Relaxed structures from a DFT study of Si(nPr)Cl3 adsorbed on bare β-Mo2N(001)

They can include metastable forms and reference structures, such as a clean host or a free molecule. Learned potentials proposed many of the starting structures, and made any amorphous part.

A slab (C3Cl3H7Mo64N32Si), relaxed in r2SCAN+rVV10 with the first 48 atoms held:
110
Lattice="12.0144 0 0 0 12.0144 0 0 0 27" pbc="T T F"
Mo 3.004 0 5
Mo 9.011 0 5
Mo 0 3.004 5
Mo 6.007 3.004 5
Mo 3.004 6.007 5
Mo 9.011 6.007 5
Mo 0 9.011 5
Mo 6.007 9.011 5
N 4.505 1.502 5.111
N 10.513 1.502 5.111
N 1.502 4.505 5.111
N 7.509 4.505 5.111
N 4.505 7.509 5.111
N 10.513 7.509 5.111
N 1.502 10.513 5.111
N 7.509 10.513 5.111
Mo 0 0 5.221
Mo 6.007 0 5.221
Mo 3.004 3.004 5.221
Mo 9.011 3.004 5.221
Mo 0 6.007 5.221
Mo 6.007 6.007 5.221
Mo 3.004 9.011 5.221
Mo 9.011 9.011 5.221
Mo 1.502 1.502 6.975
Mo 7.509 1.502 6.975
Mo 4.505 4.505 6.975
Mo 10.513 4.505 6.975
Mo 1.502 7.509 6.975
Mo 7.509 7.509 6.975
Mo 4.505 10.513 6.975
Mo 10.513 10.513 6.975
N 3.004 0 7.085
N 9.011 0 7.085
N 0 3.004 7.085
N 6.007 3.004 7.085
N 3.004 6.007 7.085
N 9.011 6.007 7.085
N 0 9.011 7.085
N 6.007 9.011 7.085
Mo 4.505 1.502 7.196
Mo 10.513 1.502 7.196
Mo 1.502 4.505 7.196
Mo 7.509 4.505 7.196
Mo 4.505 7.509 7.196
Mo 10.513 7.509 7.196
Mo 1.502 10.513 7.196
Mo 7.509 10.513 7.196
N 1.497 1.5 9.089
N 7.517 1.495 9.074
Mo 3.009 3.011 9.079
N 4.514 4.515 9.069
N 10.519 4.497 9.074
N 1.5 7.511 9.075
N 7.498 7.5 9.069
Mo 3.014 9.001 9.15
Mo 9.002 9.005 9.076
N 4.503 10.515 9.072
N 10.515 10.518 9.091
Mo 12 0.015 9.164
Mo 9.019 2.994 9.166
Mo 0.005 6.003 9.191
Mo 6.003 6.012 9.202
Mo 6.011 12.011 9.19
Mo 2.972 -0.001 9.311
Mo 9.04 0.002 9.324
Mo 6.003 2.993 9.3
Mo 12.012 2.976 9.324
Mo 2.994 6.003 9.304
Mo 9.022 6.011 9.3
Mo 0.003 9.045 9.31
Mo 6.012 9.023 9.305
Mo 4.51 1.515 10.943
Mo 1.515 4.508 10.944
Mo 10.499 7.506 10.943
Mo 7.506 10.5 10.944
Mo 10.558 1.456 10.988
Mo 7.516 4.5 10.955
Mo 4.49 7.523 10.964
Mo 1.449 10.56 10.954
Mo 7.475 1.517 11.059
Mo 4.543 4.535 11.061
Mo 10.498 4.54 11.059
Mo 1.501 7.503 11.06
Mo 7.48 7.471 11.061
Mo 4.511 10.508 11.058
Mo 1.421 1.411 11.164
N 2.995 2.99 11.168
N 9.025 9.02 11.161
Mo 10.611 10.595 11.169
N 9.024 2.991 11.309
N 2.973 9.041 11.319
N 0.003 6.008 11.379
N 6.003 6.012 11.388
N 6.004 12.01 11.379
N 0.074 11.946 12.04
Cl 10.24 10.428 13.638
H 2.785 11.066 13.589
Si 11.884 0.161 13.746
Cl 1.572 1.775 13.654
Cl 10.392 1.618 13.981
H 0.942 9.487 14.348
H 3.426 9.62 14.376
C 2.83 10.521 14.54
C 1.439 10.167 15.051
H 3.361 11.16 15.249
C 0.548 11.395 15.306
H 1.102 0.138 15.868
H 11.69 11.107 15.899
H 1.533 9.612 15.989

A slab (C3Cl3H7Mo64N32Si), relaxed in r2SCAN+rVV10 with the first 48 atoms held:
110
Lattice="12.0144 0 0 0 12.0144 0 0 0 27" pbc="T T F"
Mo 3.004 0 5
Mo 9.011 0 5
Mo 0 3.004 5
Mo 6.007 3.004 5
Mo 3.004 6.007 5
Mo 9.011 6.007 5
Mo 0 9.011 5
Mo 6.007 9.011 5
N 4.505 1.502 5.111
N 10.513 1.502 5.111
N 1.502 4.505 5.111
N 7.509 4.505 5.111
N 4.505 7.509 5.111
N 10.513 7.509 5.111
N 1.502 10.513 5.111
N 7.509 10.513 5.111
Mo 0 0 5.221
Mo 6.007 0 5.221
Mo 3.004 3.004 5.221
Mo 9.011 3.004 5.221
Mo 0 6.007 5.221
Mo 6.007 6.007 5.221
Mo 3.004 9.011 5.221
Mo 9.011 9.011 5.221
Mo 1.502 1.502 6.975
Mo 7.509 1.502 6.975
Mo 4.505 4.505 6.975
Mo 10.513 4.505 6.975
Mo 1.502 7.509 6.975
Mo 7.509 7.509 6.975
Mo 4.505 10.513 6.975
Mo 10.513 10.513 6.975
N 3.004 0 7.085
N 9.011 0 7.085
N 0 3.004 7.085
N 6.007 3.004 7.085
N 3.004 6.007 7.085
N 9.011 6.007 7.085
N 0 9.011 7.085
N 6.007 9.011 7.085
Mo 4.505 1.502 7.196
Mo 10.513 1.502 7.196
Mo 1.502 4.505 7.196
Mo 7.509 4.505 7.196
Mo 4.505 7.509 7.196
Mo 10.513 7.509 7.196
Mo 1.502 10.513 7.196
Mo 7.509 10.513 7.196
N 1.477 1.477 9.085
N 7.514 1.494 9.068
N 4.496 4.496 9.082
N 10.521 4.498 9.067
N 1.493 7.515 9.068
N 7.517 7.517 9.077
N 4.498 10.521 9.067
N 10.537 10.537 9.092
Mo 6.008 -0.001 9.178
Mo 2.988 2.987 9.176
Mo 9.014 2.999 9.151
Mo -0.001 6.008 9.178
Mo 6.009 6.01 9.175
Mo 2.999 9.014 9.15
Mo 9.021 9.021 9.163
Mo 2.997 0.014 9.327
Mo 0.014 2.996 9.327
Mo 6.004 3.002 9.297
Mo 3.002 6.004 9.297
Mo 9.015 6.009 9.296
Mo 6.009 9.015 9.296
Mo 11.998 9.011 9.319
Mo 9.011 11.998 9.319
Mo 12.012 12.012 9.304
Mo 4.534 1.504 10.953
Mo 10.492 1.541 11.027
Mo 1.504 4.534 10.953
Mo 7.502 4.512 10.952
Mo 4.512 7.502 10.952
Mo 10.512 7.492 10.953
Mo 1.541 10.492 11.027
Mo 7.493 10.512 10.953
Mo 7.487 1.501 11.052
Mo 1.594 1.594 11.129
Mo 4.535 4.535 11.066
Mo 10.509 4.532 11.051
Mo 1.501 7.486 11.052
Mo 7.482 7.482 11.064
Mo 10.441 10.442 11.116
Mo 4.532 10.509 11.051
N 8.975 3.038 11.278
N 3.062 3.062 11.337
N 3.039 8.975 11.278
N 8.963 8.963 11.328
N 6.009 6.009 11.38
N 12.012 6.008 11.379
N 6.008 12.012 11.379
N 11.987 11.987 11.702
H 9.599 10.849 13.345
Si 0.13 0.131 13.442
H 10.884 9.583 13.353
Cl 10.486 1.761 13.524
Cl 1.758 10.484 13.524
Cl 1.606 1.604 13.829
C 10.267 10.245 13.992
H 8.76 8.716 14.257
C 11.193 11.193 14.756
C 9.39 9.364 14.87
H 11.875 10.625 15.389
H 10.608 11.872 15.377
H 10.004 8.732 15.516
H 8.742 9.972 15.503

A slab (C3Cl3H7Mo64N32Si), relaxed in r2SCAN+rVV10 with the first 48 atoms held:
110
Lattice="12.0144 0 0 0 12.0144 0 0 0 27" pbc="T T F"
Mo 3.004 0 5
Mo 9.011 0 5
Mo 0 3.004 5
Mo 6.007 3.004 5
Mo 3.004 6.007 5
Mo 9.011 6.007 5
Mo 0 9.011 5
Mo 6.007 9.011 5
N 4.505 1.502 5.111
N 10.513 1.502 5.111
N 1.502 4.505 5.111
N 7.509 4.505 5.111
N 4.505 7.509 5.111
N 10.513 7.509 5.111
N 1.502 10.513 5.111
N 7.509 10.513 5.111
Mo 0 0 5.221
Mo 6.007 0 5.221
Mo 3.004 3.004 5.221
Mo 9.011 3.004 5.221
Mo 0 6.007 5.221
Mo 6.007 6.007 5.221
Mo 3.004 9.011 5.221
Mo 9.011 9.011 5.221
Mo 1.502 1.502 6.975
Mo 7.509 1.502 6.975
Mo 4.505 4.505 6.975
Mo 10.513 4.505 6.975
Mo 1.502 7.509 6.975
Mo 7.509 7.509 6.975
Mo 4.505 10.513 6.975
Mo 10.513 10.513 6.975
N 3.004 0 7.085
N 9.011 0 7.085
N 0 3.004 7.085
N 6.007 3.004 7.085
N 3.004 6.007 7.085
N 9.011 6.007 7.085
N 0 9.011 7.085
N 6.007 9.011 7.085
Mo 4.505 1.502 7.196
Mo 10.513 1.502 7.196
Mo 1.502 4.505 7.196
Mo 7.509 4.505 7.196
Mo 4.505 7.509 7.196
Mo 10.513 7.509 7.196
Mo 1.502 10.513 7.196
Mo 7.509 10.513 7.196
N 1.507 1.503 9.052
N 7.503 1.502 9.076
N 4.503 4.497 9.075
N 10.512 4.504 9.082
N 1.504 7.511 9.079
N 7.507 7.506 9.088
N 4.504 10.516 9.068
N 10.518 10.518 9.081
Mo 0.014 0.015 9.178
Mo 5.996 0.007 9.186
Mo 3.003 2.986 9.172
Mo 9.008 3.003 9.185
Mo 6.001 6 9.191
Mo 12.013 6.011 9.186
Mo 3.006 9.013 9.18
Mo 9.018 9.011 9.188
Mo 3.002 0.003 9.317
Mo 0.003 3.003 9.312
Mo 6.008 3.004 9.309
Mo 3.001 6.005 9.303
Mo 9.01 6.007 9.309
Mo -0.001 9.011 9.305
Mo 6.012 9.015 9.305
Mo 9.009 12.011 9.304
Mo 4.504 1.504 11.018
Mo 10.502 1.495 10.968
Mo 1.506 4.517 10.968
Mo 7.513 4.508 10.965
Mo 4.505 7.512 10.968
Mo 10.513 7.504 10.973
Mo 1.493 10.503 10.964
Mo 7.511 10.51 10.97
Mo 1.475 1.488 11.097
Mo 7.537 1.51 11.063
Mo 10.522 4.496 11.069
Mo 4.531 4.556 11.063
Mo 1.492 7.499 11.067
Mo 7.507 7.518 11.074
Mo 4.504 10.499 11.061
Mo 10.484 10.486 11.069
N 2.998 3.035 11.291
N 6.031 12 11.333
N 11.988 11.99 11.331
N 9.017 3.011 11.376
N 6.023 6.023 11.387
N 12.007 6.006 11.373
N 2.998 9.006 11.352
N 9.005 8.996 11.382
H 4.776 10.523 13.505
H 2.299 10.665 13.641
Cl 4.641 1.634 13.724
Cl 1.301 1.694 13.779
H 3.495 8.345 13.852
H 5.144 8.29 14.488
C 4.272 10.272 14.457
C 2.904 10.959 14.508
Si 2.97 0.789 14.611
C 4.167 8.762 14.607
H 4.936 10.68 15.226
H 2.351 10.64 15.401
H 3.775 8.496 15.591
Cl 3.048 1.39 16.56

A slab (C3Cl3H7Mo64N32Si), relaxed in r2SCAN+rVV10 with the first 48 atoms held:
110
Lattice="12.0144 0 0 0 12.0144 0 0 0 27" pbc="T T F"
Mo 3.004 0 5
Mo 9.011 0 5
Mo 0 3.004 5
Mo 6.007 3.004 5
Mo 3.004 6.007 5
Mo 9.011 6.007 5
Mo 0 9.011 5
Mo 6.007 9.011 5
N 4.505 1.502 5.111
N 10.513 1.502 5.111
N 1.502 4.505 5.111
N 7.509 4.505 5.111
N 4.505 7.509 5.111
N 10.513 7.509 5.111
N 1.502 10.513 5.111
N 7.509 10.513 5.111
Mo 0 0 5.221
Mo 6.007 0 5.221
Mo 3.004 3.004 5.221
Mo 9.011 3.004 5.221
Mo 0 6.007 5.221
Mo 6.007 6.007 5.221
Mo 3.004 9.011 5.221
Mo 9.011 9.011 5.221
Mo 1.502 1.502 6.975
Mo 7.509 1.502 6.975
Mo 4.505 4.505 6.975
Mo 10.513 4.505 6.975
Mo 1.502 7.509 6.975
Mo 7.509 7.509 6.975
Mo 4.505 10.513 6.975
Mo 10.513 10.513 6.975
N 3.004 0 7.085
N 9.011 0 7.085
N 0 3.004 7.085
N 6.007 3.004 7.085
N 3.004 6.007 7.085
N 9.011 6.007 7.085
N 0 9.011 7.085
N 6.007 9.011 7.085
Mo 4.505 1.502 7.196
Mo 10.513 1.502 7.196
Mo 1.502 4.505 7.196
Mo 7.509 4.505 7.196
Mo 4.505 7.509 7.196
Mo 10.513 7.509 7.196
Mo 1.502 10.513 7.196
Mo 7.509 10.513 7.196
Mo 11.995 0.003 9.004
N 1.508 7.51 9.04
N 1.501 1.491 9.067
N 7.501 1.494 9.093
N 4.497 4.5 9.096
N 10.517 4.51 9.082
N 7.519 7.518 9.095
Mo 3.021 8.989 9.089
N 4.507 10.505 9.058
N 10.509 10.524 9.05
Mo 2.988 2.977 9.215
Mo 9.009 2.991 9.196
Mo 0.027 6.031 9.196
Mo 6.015 6.001 9.19
Mo 9.035 9.039 9.214
Mo 5.996 11.998 9.203
Mo 3.049 0.057 9.285
Mo 5.999 3.002 9.318
Mo 12.002 3 9.298
Mo 2.981 6.007 9.318
Mo 9.007 5.998 9.304
Mo 6.012 9.019 9.313
Mo 11.989 8.986 9.297
Mo 9.008 12 9.324
Mo 1.487 10.486 10.92
Mo 4.528 1.528 10.976
Mo 10.611 1.531 10.977
Mo 1.502 4.517 10.958
Mo 7.502 4.51 10.968
Mo 4.506 7.517 10.953
Mo 10.476 7.473 10.964
Mo 7.507 10.511 10.98
N 0.002 11.985 11.045
Mo 7.538 1.517 11.077
Mo 1.519 1.614 11.095
Mo 10.452 4.486 11.062
Mo 4.506 4.551 11.079
Mo 1.409 7.511 11.096
Mo 7.459 7.484 11.078
Mo 10.481 10.407 11.101
Mo 4.534 10.591 11.07
N 3.048 8.981 11.187
N 11.973 5.957 11.342
N 6.044 0.032 11.384
N 3.054 3.047 11.395
N 8.994 3.005 11.379
N 6.004 5.996 11.398
N 8.954 8.953 11.377
Cl 0.047 2.07 13.113
H 3.755 11.024 13.093
Si 1.032 10.075 13.318
Cl 1.152 7.887 13.648
Cl 10.91 10.379 13.684
H 5.228 10.613 14.07
C 4.216 11.017 14.105
H 4.271 0.06 14.377
H 3.415 9.159 14.837
C 1.825 10.629 14.937
C 3.307 10.229 15.041
H 1.712 11.718 15.002
H 1.255 10.197 15.766
H 3.652 10.377 16.069

The free adsorbate (C3Cl3H7Si), relaxed in r2SCAN+rVV10:
14
C3Cl3H7Si
Si -1.285 1.123 -0.569
C 1.55 -0.71 -0.328
C 0.34 -0.989 0.552
C -0.504 0.252 0.867
H 2.179 0.073 0.101
H 1.254 -0.382 -1.326
H 2.16 -1.606 -0.444
H -0.294 -1.742 0.077
H 0.671 -1.422 1.501
H 0.093 1.001 1.401
H -1.331 -0.013 1.535
Cl 0.02 2.352 -1.549
Cl -2.025 -0.223 -1.914
Cl -2.828 2.285 0.097

A slab (C3Cl3H7Mo64N32Si), relaxed in rev-vdW-DF2 with the first 48 atoms held:
110
Lattice="12.0456 0 0 0 12.0456 0 0 0 27.0702" pbc="T T F"
Mo 3.012 0 5.013
Mo 9.034 0 5.013
Mo 0 3.012 5.013
Mo 6.023 3.012 5.013
Mo 3.012 6.023 5.013
Mo 9.034 6.023 5.013
Mo 0 9.034 5.013
Mo 6.023 9.034 5.013
N 4.517 1.506 5.124
N 10.54 1.506 5.124
N 1.506 4.517 5.124
N 7.529 4.517 5.124
N 4.517 7.529 5.124
N 10.54 7.529 5.124
N 1.506 10.54 5.124
N 7.529 10.54 5.124
Mo 0 0 5.235
Mo 6.023 0 5.235
Mo 3.012 3.012 5.235
Mo 9.034 3.012 5.235
Mo 0 6.023 5.235
Mo 6.023 6.023 5.235
Mo 3.012 9.034 5.235
Mo 9.034 9.034 5.235
Mo 1.506 1.506 6.993
Mo 7.529 1.506 6.993
Mo 4.517 4.517 6.993
Mo 10.54 4.517 6.993
Mo 1.506 7.529 6.993
Mo 7.529 7.529 6.993
Mo 4.517 10.54 6.993
Mo 10.54 10.54 6.993
N 3.012 0 7.103
N 9.034 0 7.103
N 0 3.012 7.103
N 6.023 3.012 7.103
N 3.012 6.023 7.103
N 9.034 6.023 7.103
N 0 9.034 7.103
N 6.023 9.034 7.103
Mo 4.517 1.506 7.215
Mo 10.54 1.506 7.215
Mo 1.506 4.517 7.215
Mo 7.529 4.517 7.215
Mo 4.517 7.529 7.215
Mo 10.54 7.529 7.215
Mo 1.506 10.54 7.215
Mo 7.529 10.54 7.215
N 1.497 1.501 9.11
N 7.537 1.499 9.101
Mo 3.014 3.015 9.117
N 4.524 4.525 9.096
N 10.547 4.509 9.101
N 1.503 7.532 9.102
N 7.52 7.521 9.096
Mo 9.03 9.032 9.114
N 4.514 10.543 9.1
N 10.545 10.549 9.111
Mo 12.031 0.015 9.187
Mo 9.044 3.001 9.192
Mo 0.005 6.019 9.213
Mo 6.019 6.027 9.223
Mo 3.02 9.025 9.177
Mo 6.027 12.042 9.212
Mo 2.984 0.002 9.331
Mo 9.06 0.001 9.345
Mo 6.02 3.003 9.322
Mo 12.044 2.987 9.344
Mo 3.002 6.019 9.325
Mo 9.043 6.026 9.321
Mo 6.027 9.045 9.325
Mo -0.001 9.064 9.331
Mo 4.523 1.516 10.984
Mo 10.579 1.466 11.037
Mo 1.517 4.523 10.984
Mo 7.532 4.514 10.995
Mo 4.505 7.541 11.003
Mo 10.529 7.524 10.984
Mo 7.523 10.529 10.984
Mo 1.459 10.584 10.994
Mo 7.498 1.517 11.092
Mo 4.551 4.546 11.095
Mo 10.529 4.548 11.092
Mo 1.504 7.527 11.093
Mo 7.5 7.495 11.094
Mo 4.519 10.539 11.091
Mo 1.44 1.429 11.194
N 3.007 3.001 11.208
N 9.046 9.041 11.202
Mo 10.624 10.607 11.198
N 9.044 3.002 11.331
N 2.984 9.062 11.344
N 0.003 6.025 11.4
N 6.018 6.029 11.411
N 6.02 12.042 11.4
N 0.07 11.98 12.046
Cl 1.575 1.783 13.678
Cl 10.273 10.454 13.667
H 2.795 11.06 13.681
Si 11.912 0.158 13.771
Cl 10.402 1.635 13.953
H 0.936 9.509 14.491
H 3.434 9.649 14.556
C 2.828 10.561 14.667
C 1.426 10.225 15.175
H 3.35 11.242 15.357
C 0.524 11.459 15.373
H 1.065 0.198 15.926
H 11.677 11.185 15.957
H 1.51 9.705 16.145

A slab (C3Cl3H7Mo64N32Si), relaxed in vdW-DF2 with the first 48 atoms held:
110
Lattice="12.3616 0 0 0 12.3616 0 0 0 27.7803" pbc="T T F"
Mo 3.091 0 5.144
Mo 9.271 0 5.144
Mo 0 3.091 5.144
Mo 6.181 3.091 5.144
Mo 3.091 6.181 5.144
Mo 9.271 6.181 5.144
Mo 0 9.271 5.144
Mo 6.181 9.271 5.144
N 4.635 1.545 5.259
N 10.817 1.545 5.259
N 1.545 4.635 5.259
N 7.726 4.635 5.259
N 4.635 7.726 5.259
N 10.817 7.726 5.259
N 1.545 10.817 5.259
N 7.726 10.817 5.259
Mo 0 0 5.372
Mo 6.181 0 5.372
Mo 3.091 3.091 5.372
Mo 9.271 3.091 5.372
Mo 0 6.181 5.372
Mo 6.181 6.181 5.372
Mo 3.091 9.271 5.372
Mo 9.271 9.271 5.372
Mo 1.545 1.545 7.177
Mo 7.726 1.545 7.177
Mo 4.635 4.635 7.177
Mo 10.817 4.635 7.177
Mo 1.545 7.726 7.177
Mo 7.726 7.726 7.177
Mo 4.635 10.817 7.177
Mo 10.817 10.817 7.177
N 3.091 0 7.29
N 9.271 0 7.29
N 0 3.091 7.29
N 6.181 3.091 7.29
N 3.091 6.181 7.29
N 9.271 6.181 7.29
N 0 9.271 7.29
N 6.181 9.271 7.29
Mo 4.635 1.545 7.404
Mo 10.817 1.545 7.404
Mo 1.545 4.635 7.404
Mo 7.726 4.635 7.404
Mo 4.635 7.726 7.404
Mo 10.817 7.726 7.404
Mo 1.545 10.817 7.404
Mo 7.726 10.817 7.404
N 7.731 1.536 9.347
N 7.71 7.725 9.347
Mo 9.253 9.261 9.294
N 1.541 1.543 9.387
Mo 3.103 3.096 9.356
Mo 9.272 3.097 9.436
N 4.648 4.646 9.355
N 10.823 4.629 9.353
N 1.545 7.729 9.354
Mo 3.095 9.265 9.435
N 4.628 10.821 9.357
N 10.822 10.814 9.405
Mo 0.013 6.173 9.46
Mo 6.176 6.189 9.478
Mo 6.181 12.345 9.472
Mo 12.36 12.356 9.461
Mo 0.003 3.067 9.621
Mo 6.17 3.063 9.607
Mo 3.087 6.181 9.617
Mo 9.28 6.182 9.601
Mo 6.161 9.262 9.619
Mo 12.359 9.308 9.625
Mo 9.257 12.334 9.61
Mo 3.059 12.356 9.627
Mo 10.879 1.527 11.257
Mo 4.636 1.57 11.297
Mo 1.572 4.629 11.293
Mo 7.753 4.62 11.299
Mo 4.617 7.75 11.317
Mo 10.798 7.71 11.278
Mo 7.82 10.827 11.329
Mo 1.453 10.879 11.299
Mo 7.683 1.553 11.393
Mo 4.682 4.663 11.409
Mo 10.812 4.679 11.398
Mo 7.667 7.627 11.403
Mo 1.535 7.711 11.401
N 9.301 9.202 11.392
Mo 4.641 10.806 11.404
Mo 1.456 1.428 11.498
N 3.067 3.071 11.511
Mo 10.849 10.983 11.525
N 9.281 3.071 11.642
N 0.018 6.166 11.707
N 6.157 6.158 11.738
N 3.058 9.294 11.658
N 6.165 12.358 11.69
N 12.359 12.323 12.495
Cl 9.185 11.211 13.597
Si 0.071 0.312 14.185
Cl 1.877 1.535 14.274
H 0.774 9.625 14.279
H 2.859 11.052 14.477
Cl 10.956 1.704 14.754
H 3.122 9.447 15.155
C 1.04 10.083 15.239
C 2.553 10.372 15.277
C 0.133 11.319 15.491
H 11.454 10.995 15.601
H 0.801 9.338 16.005
H 2.843 10.827 16.229
H 0.407 11.806 16.435

A slab (C3Cl3H7Mo64N32Si), relaxed in rev-vdW-DF2 with the first 48 atoms held:
110
Lattice="12.0456 0 0 0 12.0456 0 0 0 27.0702" pbc="T T F"
Mo 3.012 0 5.013
Mo 9.034 0 5.013
Mo 0 3.012 5.013
Mo 6.023 3.012 5.013
Mo 3.012 6.023 5.013
Mo 9.034 6.023 5.013
Mo 0 9.034 5.013
Mo 6.023 9.034 5.013
N 4.517 1.506 5.124
N 10.54 1.506 5.124
N 1.506 4.517 5.124
N 7.529 4.517 5.124
N 4.517 7.529 5.124
N 10.54 7.529 5.124
N 1.506 10.54 5.124
N 7.529 10.54 5.124
Mo 0 0 5.235
Mo 6.023 0 5.235
Mo 3.012 3.012 5.235
Mo 9.034 3.012 5.235
Mo 0 6.023 5.235
Mo 6.023 6.023 5.235
Mo 3.012 9.034 5.235
Mo 9.034 9.034 5.235
Mo 1.506 1.506 6.993
Mo 7.529 1.506 6.993
Mo 4.517 4.517 6.993
Mo 10.54 4.517 6.993
Mo 1.506 7.529 6.993
Mo 7.529 7.529 6.993
Mo 4.517 10.54 6.993
Mo 10.54 10.54 6.993
N 3.012 0 7.103
N 9.034 0 7.103
N 0 3.012 7.103
N 6.023 3.012 7.103
N 3.012 6.023 7.103
N 9.034 6.023 7.103
N 0 9.034 7.103
N 6.023 9.034 7.103
Mo 4.517 1.506 7.215
Mo 10.54 1.506 7.215
Mo 1.506 4.517 7.215
Mo 7.529 4.517 7.215
Mo 4.517 7.529 7.215
Mo 10.54 7.529 7.215
Mo 1.506 10.54 7.215
Mo 7.529 10.54 7.215
Mo 12.025 0.005 9.054
N 1.505 1.499 9.09
N 7.525 1.501 9.116
N 4.508 4.514 9.119
N 10.542 4.52 9.104
N 1.507 7.529 9.068
N 7.536 7.535 9.117
Mo 3.029 9.008 9.135
N 4.521 10.537 9.088
N 10.534 10.548 9.072
Mo 2.997 2.99 9.235
Mo 9.033 2.999 9.217
Mo 0.021 6.042 9.216
Mo 6.028 6.018 9.21
Mo 9.054 9.057 9.229
Mo 6.021 12.036 9.22
Mo 3.051 0.054 9.3
Mo 6.015 3.009 9.337
Mo 12.037 3.014 9.315
Mo 2.99 6.023 9.339
Mo 9.036 6.018 9.324
Mo 6.027 9.038 9.33
Mo 12.022 9.013 9.319
Mo 9.029 12.029 9.341
Mo 4.535 1.523 11.016
Mo 10.626 1.542 11.017
Mo 1.508 4.533 11.001
Mo 7.522 4.519 11.009
Mo 4.525 7.529 10.994
Mo 10.509 7.496 11.003
Mo 1.498 10.525 10.957
Mo 7.519 10.539 11.017
Mo 7.543 1.512 11.108
Mo 1.507 1.611 11.127
Mo 10.492 4.502 11.094
Mo 4.523 4.55 11.11
Mo 1.444 7.545 11.132
Mo 7.492 7.503 11.108
Mo 10.512 10.448 11.133
Mo 4.527 10.595 11.095
N -0.001 12.017 11.102
N 3.053 9.007 11.239
N 6.04 0.016 11.405
N 3.053 3.047 11.407
N 9.014 3.013 11.392
N 6.022 6.012 11.413
N 12.018 5.991 11.36
N 8.985 8.987 11.388
Cl 0.032 2.118 13.131
Si 1.06 10.132 13.366
H 4.118 10.236 13.4
Cl 1.242 7.93 13.698
Cl 10.92 10.369 13.692
H 4.139 11.896 14.093
C 4.233 10.828 14.338
H 5.253 10.639 14.702
H 1.639 11.879 14.95
C 1.734 10.779 15.015
C 3.181 10.382 15.356
H 3.242 9.29 15.488
H 1.055 10.45 15.82
H 3.44 10.822 16.334

A slab (C3Cl3H7Mo64N32Si), relaxed in vdW-DF2 with the first 48 atoms held:
110
Lattice="12.3616 0 0 0 12.3616 0 0 0 27.7803" pbc="T T F"
Mo 3.091 0 5.144
Mo 9.271 0 5.144
Mo 0 3.091 5.144
Mo 6.181 3.091 5.144
Mo 3.091 6.181 5.144
Mo 9.271 6.181 5.144
Mo 0 9.271 5.144
Mo 6.181 9.271 5.144
N 4.635 1.545 5.259
N 10.817 1.545 5.259
N 1.545 4.635 5.259
N 7.726 4.635 5.259
N 4.635 7.726 5.259
N 10.817 7.726 5.259
N 1.545 10.817 5.259
N 7.726 10.817 5.259
Mo 0 0 5.372
Mo 6.181 0 5.372
Mo 3.091 3.091 5.372
Mo 9.271 3.091 5.372
Mo 0 6.181 5.372
Mo 6.181 6.181 5.372
Mo 3.091 9.271 5.372
Mo 9.271 9.271 5.372
Mo 1.545 1.545 7.177
Mo 7.726 1.545 7.177
Mo 4.635 4.635 7.177
Mo 10.817 4.635 7.177
Mo 1.545 7.726 7.177
Mo 7.726 7.726 7.177
Mo 4.635 10.817 7.177
Mo 10.817 10.817 7.177
N 3.091 0 7.29
N 9.271 0 7.29
N 0 3.091 7.29
N 6.181 3.091 7.29
N 3.091 6.181 7.29
N 9.271 6.181 7.29
N 0 9.271 7.29
N 6.181 9.271 7.29
Mo 4.635 1.545 7.404
Mo 10.817 1.545 7.404
Mo 1.545 4.635 7.404
Mo 7.726 4.635 7.404
Mo 4.635 7.726 7.404
Mo 10.817 7.726 7.404
Mo 1.545 10.817 7.404
Mo 7.726 10.817 7.404
Mo 12.34 0.001 9.253
N 1.551 7.727 9.317
N 4.635 10.808 9.34
N 10.814 10.83 9.328
N 1.543 1.53 9.351
N 7.72 1.535 9.378
N 4.626 4.63 9.378
N 10.823 4.638 9.364
N 7.738 7.735 9.374
Mo 3.108 9.247 9.366
Mo 3.076 3.066 9.49
Mo 9.271 3.071 9.475
Mo 0.03 6.208 9.478
Mo 6.189 6.172 9.46
Mo 9.297 9.3 9.488
Mo 6.174 12.346 9.476
Mo 3.138 0.068 9.595
Mo 6.178 3.092 9.629
Mo 12.345 3.079 9.605
Mo 3.064 6.18 9.628
Mo 9.262 6.164 9.61
Mo 12.331 9.241 9.61
Mo 6.184 9.273 9.616
Mo 9.266 12.343 9.637
Mo 4.661 1.563 11.325
Mo 10.93 1.558 11.316
Mo 7.719 4.638 11.317
Mo 1.545 4.66 11.304
Mo 4.638 7.74 11.296
Mo 10.776 7.674 11.307
Mo 1.527 10.8 11.269
Mo 7.71 10.814 11.325
N 0.002 12.323 11.343
Mo 7.751 1.557 11.423
Mo 1.588 1.687 11.442
Mo 10.746 4.608 11.404
Mo 4.636 4.683 11.422
Mo 1.452 7.725 11.439
Mo 7.669 7.695 11.417
Mo 10.753 10.688 11.44
Mo 4.663 10.9 11.396
N 3.138 9.239 11.507
N 6.21 0.029 11.727
N 3.157 3.147 11.73
N 9.25 3.085 11.711
N 12.314 6.125 11.679
N 6.176 6.166 11.727
N 9.196 9.195 11.703
Cl 0.147 2.069 13.557
Si 1.097 10.424 13.767
H 4.202 10.778 13.919
Cl 1.292 8.165 14.09
Cl 11.212 10.63 14.076
H 4.17 12.325 14.783
C 4.269 11.245 14.916
H 5.269 11.032 15.3
H 1.612 12.153 15.42
C 1.724 11.062 15.46
H 3.274 9.595 15.907
C 3.179 10.684 15.851
H 1.033 10.701 16.228
H 3.367 11.06 16.861
